Relaxed crystal structures

CoSn23Ge8Te32 (Cm), relaxed in r2SCAN+rVV10:
{"group": "Cm", "cell": {"a": 17.929, "b": 17.543, "c": 12.535, "beta": 91.5}, "sites": [["Co", "2a", 0, 0, 0], ["Sn", "2a", 0.012, 0, 0.4962], ["Sn", "2a", 0.5123, 0, 0.4875], ["Sn", "2a", 0.5125, 0, 0.9875], ["Sn", "4b", 0.136, 0.1238, 0.2371], ["Sn", "4b", 0.1371, 0.1244, 0.7391], ["Sn", "4b", 0.1373, 0.3744, 0.2375], ["Sn", "4b", 0.1373, 0.3747, 0.7385], ["Sn", "4b", 0.2592, 0.2462, 0.9877], ["Sn", "4b", 0.2621, 0.2499, 0.4879], ["Sn", "4b", 0.3873, 0.1251, 0.2371], ["Sn", "4b", 0.3877, 0.1254, 0.7378], ["Sn", "4b", 0.3878, 0.3759, 0.2365], ["Sn", "4b", 0.3875, 0.3756, 0.7413], ["Ge", "2a", 0.2496, 0, 0.998], ["Ge", "2a", 0.2508, 0, 0.4982], ["Ge", "2a", 0.7513, 0, 0.4994], ["Ge", "2a", 0.7525, 0, 0.999], ["Ge", "4b", 0.0008, 0.2492, 0.4988], ["Ge", "4b", 0.0019, 0.2461, 0.9986], ["Te", "2a", 0.0191, 0, 0.2125], ["Te", "2a", 0.0189, 0, 0.7421], ["Te", "2a", 0.2684, 0, 0.724], ["Te", "2a", 0.2685, 0, 0.2237], ["Te", "2a", 0.5192, 0, 0.2311], ["Te", "2a", 0.519, 0, 0.7312], ["Te", "2a", 0.768, 0, 0.2248], ["Te", "2a", 0.7679, 0, 0.7252], ["Te", "4b", 0.0182, 0.2491, 0.2247], ["Te", "4b", 0.0182, 0.2495, 0.7247], ["Te", "4b", 0.1423, 0.1166, 0.9823], ["Te", "4b", 0.1463, 0.1209, 0.4817], ["Te", "4b", 0.147, 0.3788, 0.4822], ["Te", "4b", 0.147, 0.379, 0.9823], ["Te", "4b", 0.269, 0.25, 0.2311], ["Te", "4b", 0.2692, 0.2503, 0.7321], ["Te", "4b", 0.397, 0.129, 0.482], ["Te", "4b", 0.3967, 0.3716, 0.4825], ["Te", "4b", 0.3983, 0.1319, 0.9821], ["Te", "4b", 0.4052, 0.3811, 0.9824]]}

CrSn24Ge7Te32 (R3m), relaxed in r2SCAN+rVV10:
{"group": "R3m", "cell": {"a": 17.621, "c": 22.066}, "sites": [["Cr", "3a", 0, 0, 0], ["Sn", "9b", 0.0823, 0.9177, 0.1644], ["Sn", "9b", 0.0833, 0.9167, 0.6677], ["Sn", "9b", 0.2501, 0.7499, 0.0001], ["Sn", "9b", 0.2504, 0.7496, 0.5019], ["Sn", "18c", 0.0834, 0.4165, 0.1674], ["Sn", "18c", 0.0829, 0.4156, 0.6678], ["Ge", "3a", 0, 0, 0.5124], ["Ge", "9b", 0.1667, 0.8333, 0.3458], ["Ge", "9b", 0.1673, 0.8327, 0.8452], ["Te", "3a", 0, 0, 0.2439], ["Te", "3a", 0, 0, 0.7448], ["Te", "9b", 0.0815, 0.9185, 0.9145], ["Te", "9b", 0.0861, 0.9139, 0.4094], ["Te", "9b", 0.1668, 0.8332, 0.0779], ["Te", "9b", 0.1667, 0.8333, 0.5781], ["Te", "9b", 0.2526, 0.7474, 0.2429], ["Te", "9b", 0.2537, 0.7463, 0.7404], ["Te", "18c", 0.0865, 0.4143, 0.4099], ["Te", "18c", 0.0869, 0.4138, 0.9088]]}

Sn3GeTe4 (R3m), relaxed in r2SCANh:
{"group": "R3m", "cell": {"a": 8.829, "c": 11.402}, "sites": [["Sn", "9b", 0.1674, 0.8326, 0], ["Ge", "3a", 0, 0, 0.6472], ["Te", "3a", 0, 0, 0.1894], ["Te", "9b", 0.1606, 0.8394, 0.5258]]}

FeSn23Ge8Te32 (Cm), relaxed in r2SCAN+rVV10:
{"group": "Cm", "cell": {"a": 17.923, "b": 17.57, "c": 12.524, "beta": 91.29}, "sites": [["Fe", "2a", 0, 0, 0], ["Sn", "2a", 0.0046, 0, 0.5058], ["Sn", "2a", 0.5052, 0, 0.5005], ["Sn", "2a", 0.5056, 0, 0.0006], ["Sn", "4b", 0.1296, 0.1246, 0.2494], ["Sn", "4b", 0.1301, 0.125, 0.752], ["Sn", "4b", 0.1302, 0.3745, 0.2499], ["Sn", "4b", 0.1301, 0.3749, 0.7509], ["Sn", "4b", 0.2531, 0.2475, 0.0003], ["Sn", "4b", 0.2549, 0.2499, 0.5005], ["Sn", "4b", 0.3803, 0.125, 0.2502], ["Sn", "4b", 0.3804, 0.1251, 0.7507], ["Sn", "4b", 0.3802, 0.3755, 0.7524], ["Sn", "4b", 0.3807, 0.3761, 0.248], ["Ge", "2a", 0.2434, 0, 0.0117], ["Ge", "2a", 0.2436, 0, 0.512], ["Ge", "2a", 0.7439, 0, 0.5119], ["Ge", "2a", 0.7455, 0, 0.0115], ["Ge", "4b", 0.4937, 0.2504, 0.5118], ["Ge", "4b", 0.4945, 0.2528, 0.0112], ["Te", "2a", 0.0121, 0, 0.2253], ["Te", "2a", 0.0115, 0, 0.7615], ["Te", "2a", 0.2613, 0, 0.7377], ["Te", "2a", 0.2616, 0, 0.2375], ["Te", "2a", 0.5124, 0, 0.244], ["Te", "2a", 0.5121, 0, 0.7442], ["Te", "2a", 0.7611, 0, 0.2378], ["Te", "2a", 0.7609, 0, 0.7382], ["Te", "4b", 0.0113, 0.2495, 0.2378], ["Te", "4b", 0.0111, 0.2497, 0.7381], ["Te", "4b", 0.1354, 0.1159, 0.9961], ["Te", "4b", 0.1392, 0.1208, 0.4957], ["Te", "4b", 0.1399, 0.3788, 0.4954], ["Te", "4b", 0.1403, 0.3791, 0.9954], ["Te", "4b", 0.2622, 0.25, 0.2437], ["Te", "4b", 0.262, 0.2499, 0.745], ["Te", "4b", 0.39, 0.1291, 0.4954], ["Te", "4b", 0.3899, 0.3718, 0.4956], ["Te", "4b", 0.391, 0.1314, 0.9954], ["Te", "4b", 0.3975, 0.3794, 0.9956]]}

Sn24Ge7VTe32 (R3m), relaxed in r2SCAN+rVV10:
{"group": "R3m", "cell": {"a": 17.623, "c": 22.138}, "sites": [["Sn", "9b", 0.082, 0.918, 0], ["Sn", "9b", 0.0833, 0.9167, 0.5035], ["Sn", "9b", 0.25, 0.75, 0.3371], ["Sn", "9b", 0.2501, 0.7499, 0.8364], ["Sn", "18c", 0.0833, 0.4164, 0.0036], ["Sn", "18c", 0.0831, 0.4157, 0.5041], ["Ge", "3a", 0, 0, 0.3484], ["Ge", "9b", 0.1653, 0.8347, 0.6839], ["Ge", "9b", 0.1666, 0.8334, 0.1819], ["V", "3a", 0, 0, 0.8349], ["Te", "3a", 0, 0, 0.0793], ["Te", "3a", 0, 0, 0.58], ["Te", "9b", 0.0809, 0.9191, 0.7499], ["Te", "9b", 0.0861, 0.9139, 0.2451], ["Te", "9b", 0.1667, 0.8333, 0.4135], ["Te", "9b", 0.1668, 0.8332, 0.9134], ["Te", "9b", 0.2526, 0.7474, 0.0786], ["Te", "9b", 0.2554, 0.7446, 0.5742], ["Te", "18c", 0.0863, 0.4143, 0.2456], ["Te", "18c", 0.0869, 0.4132, 0.7447]]}

TiSn23Ge8Te32 (Cm), relaxed in r2SCAN+rVV10:
{"group": "Cm", "cell": {"a": 17.913, "b": 17.6, "c": 12.546, "beta": 91.29}, "sites": [["Ti", "2a", 0, 0, 0], ["Sn", "2a", 0.0034, 0, 0.4959], ["Sn", "2a", 0.5033, 0, 0.4959], ["Sn", "2a", 0.5033, 0, 0.9957], ["Sn", "4b", 0.1276, 0.1242, 0.748], ["Sn", "4b", 0.1283, 0.1248, 0.2446], ["Sn", "4b", 0.1283, 0.375, 0.246], ["Sn", "4b", 0.1284, 0.375, 0.7461], ["Sn", "4b", 0.2533, 0.2496, 0.4963], ["Sn", "4b", 0.2535, 0.2496, 0.9961], ["Sn", "4b", 0.3783, 0.125, 0.2459], ["Sn", "4b", 0.3782, 0.1252, 0.7463], ["Sn", "4b", 0.3787, 0.3749, 0.2454], ["Sn", "4b", 0.379, 0.3753, 0.7461], ["Ge", "2a", 0.263, 0, 0.9846], ["Ge", "2a", 0.2643, 0, 0.4845], ["Ge", "2a", 0.7646, 0, 0.4842], ["Ge", "2a", 0.7649, 0, 0.984], ["Ge", "4b", 0.0145, 0.249, 0.9847], ["Ge", "4b", 0.0147, 0.2498, 0.4849], ["Te", "2a", 0.2473, 0, 0.7592], ["Te", "2a", 0.2476, 0, 0.259], ["Te", "2a", 0.4965, 0, 0.2524], ["Te", "2a", 0.4963, 0, 0.7526], ["Te", "2a", 0.7473, 0, 0.7591], ["Te", "2a", 0.7475, 0, 0.259], ["Te", "2a", 0.9963, 0, 0.7643], ["Te", "2a", 0.997, 0, 0.2409], ["Te", "4b", 0.1125, 0.1233, 0.0016], ["Te", "4b", 0.1184, 0.3698, 0.0011], ["Te", "4b", 0.1186, 0.1287, 0.5016], ["Te", "4b", 0.1186, 0.3709, 0.5012], ["Te", "4b", 0.2464, 0.25, 0.753], ["Te", "4b", 0.2467, 0.2502, 0.2522], ["Te", "4b", 0.3682, 0.1206, 0.0013], ["Te", "4b", 0.3685, 0.121, 0.5013], ["Te", "4b", 0.3689, 0.3791, 0.5006], ["Te", "4b", 0.3737, 0.3846, 0.0005], ["Te", "4b", 0.4975, 0.2501, 0.759], ["Te", "4b", 0.4976, 0.25, 0.2591]]}

Sn23Ge8RuTe32 (Cm), relaxed in r2SCAN+rVV10:
{"group": "Cm", "cell": {"a": 17.895, "b": 17.514, "c": 12.52, "beta": 91.54}, "sites": [["Sn", "2a", 0, 0, 0], ["Sn", "2a", 0.0009, 0, 0.4999], ["Sn", "2a", 0.4989, 0, 0.516], ["Sn", "4b", 0.1264, 0.1251, 0.7502], ["Sn", "4b", 0.1263, 0.1256, 0.2496], ["Sn", "4b", 0.1257, 0.3764, 0.2499], ["Sn", "4b", 0.127, 0.3753, 0.7497], ["Sn", "4b", 0.2419, 0.2567, 0.0017], ["Sn", "4b", 0.2505, 0.2502, 0.5008], ["Sn", "4b", 0.3765, 0.1246, 0.7529], ["Sn", "4b", 0.3771, 0.3744, 0.7498], ["Sn", "4b", 0.3769, 0.3746, 0.2494], ["Sn", "4b", 0.378, 0.1228, 0.246], ["Ge", "2a", 0.2401, 0, 0.5116], ["Ge", "2a", 0.2433, 0, 0.0116], ["Ge", "2a", 0.7398, 0, 0.51], ["Ge", "2a", 0.7409, 0, 0.0096], ["Ge", "4b", 0.4899, 0.249, 0.5108], ["Ge", "4b", 0.4912, 0.2455, 0.0106], ["Ru", "2a", 0.5053, 0, 0.9964], ["Te", "2a", 0.0076, 0, 0.2428], ["Te", "2a", 0.0077, 0, 0.7435], ["Te", "2a", 0.2568, 0, 0.2366], ["Te", "2a", 0.257, 0, 0.7373], ["Te", "2a", 0.5083, 0, 0.21], ["Te", "2a", 0.5087, 0, 0.7681], ["Te", "2a", 0.7576, 0, 0.2349], ["Te", "2a", 0.7577, 0, 0.7356], ["Te", "4b", 0.0072, 0.2511, 0.2365], ["Te", "4b", 0.0073, 0.2508, 0.7369], ["Te", "4b", 0.1248, 0.3921, 0.9931], ["Te", "4b", 0.1343, 0.3795, 0.494], ["Te", "4b", 0.1354, 0.1214, 0.4943], ["Te", "4b", 0.1358, 0.121, 0.9944], ["Te", "4b", 0.2574, 0.25, 0.2414], ["Te", "4b", 0.2579, 0.2498, 0.7453], ["Te", "4b", 0.3857, 0.1272, 0.495], ["Te", "4b", 0.3864, 0.366, 0.9939], ["Te", "4b", 0.3857, 0.3706, 0.494], ["Te", "4b", 0.4011, 0.1112, 0.9941]]}
